Relaxed crystal structures

Na3UO4 (Cmmm), relaxed in r2SCAN+U:
{"group": "Cmmm", "cell": {"a": 6.732, "b": 9.273, "c": 3.484}, "sites": [["Na", "2a", 0, 0, 0], ["Na", "4f", 0.25, 0.25, 0.5], ["U", "2b", 0.5, 0, 0], ["O", "4h", 0.2833, 0, 0.5], ["O", "4i", 0, 0.2828, 0]]}

UB2O6 (C2/c), relaxed in r2SCAN+U:
{"group": "C2/c", "cell": {"a": 12.573, "b": 4.198, "c": 10.537, "beta": 122.06}, "sites": [["U", "4e", 0, 0.7467, 0.25], ["B", "8f", 0.199, 0.1537, 0.2494], ["O", "8f", 0.0892, 0.7506, 0.4479], ["O", "8f", 0.1022, 0.2619, 0.2545], ["O", "8f", 0.2029, 0.8246, 0.2397]]}

KU2O6 (P4/nmm), relaxed in r2SCAN+U:
{"group": "P4/nmm", "origin": 2, "cell": {"a": 5.978, "c": 8.494}, "sites": [["K", "2a", 0.75, 0.25, 0], ["U", "2c", 0.25, 0.25, 0.2574], ["U", "2c", 0.25, 0.25, 0.7493], ["O", "8j", 0.4992, 0.4992, 0.2362], ["O", "2c", 0.25, 0.25, 0.9881], ["O", "2c", 0.25, 0.25, 0.5162]]}

K3U4O13 (I4mm), relaxed in r2SCAN+U:
{"group": "I4mm", "cell": {"a": 4.26, "c": 33.505}, "sites": [["K", "2a", 0.5, 0.5, 0], ["K", "2a", 0.5, 0.5, 0.1317], ["K", "2a", 0.5, 0.5, 0.8667], ["U", "2a", 0, 0, 0.064], ["U", "2a", 0, 0, 0.9341], ["U", "2a", 0, 0, 0.1929], ["U", "2a", 0, 0, 0.8032], ["O", "2a", 0, 0, 0.9937], ["O", "2a", 0, 0, 0.125], ["O", "2a", 0, 0, 0.8759], ["O", "2a", 0, 0, 0.2478], ["O", "2a", 0, 0, 0.7493], ["O", "4b", 0.5, 0, 0.0593], ["O", "4b", 0.5, 0, 0.9352], ["O", "4b", 0.5, 0, 0.1834], ["O", "4b", 0.5, 0, 0.8158]]}

K3U4O12 (P4mm), relaxed in r2SCAN+U:
{"group": "P4mm", "cell": {"a": 4.269, "c": 17.135}, "sites": [["K", "1b", 0.5, 0.5, 0.24], ["K", "1b", 0.5, 0.5, 0.4962], ["K", "1b", 0.5, 0.5, 0.7501], ["U", "1a", 0, 0, 0.1172], ["U", "1a", 0, 0, 0.3679], ["U", "1a", 0, 0, 0.6204], ["U", "1a", 0, 0, 0.8718], ["O", "1a", 0, 0, 0.0038], ["O", "1a", 0, 0, 0.2376], ["O", "1a", 0, 0, 0.4912], ["O", "1a", 0, 0, 0.7442], ["O", "2c", 0.5, 0, 0.126], ["O", "2c", 0.5, 0, 0.3658], ["O", "2c", 0.5, 0, 0.6172], ["O", "2c", 0.5, 0, 0.8641]]}

KUO3 (Pm-3m), relaxed in HSE06:
{"group": "Pm-3m", "cell": {"a": 4.289}, "sites": [["K", "1b", 0.5, 0.5, 0.5], ["U", "1a", 0, 0, 0], ["O", "3d", 0.5, 0, 0]]}
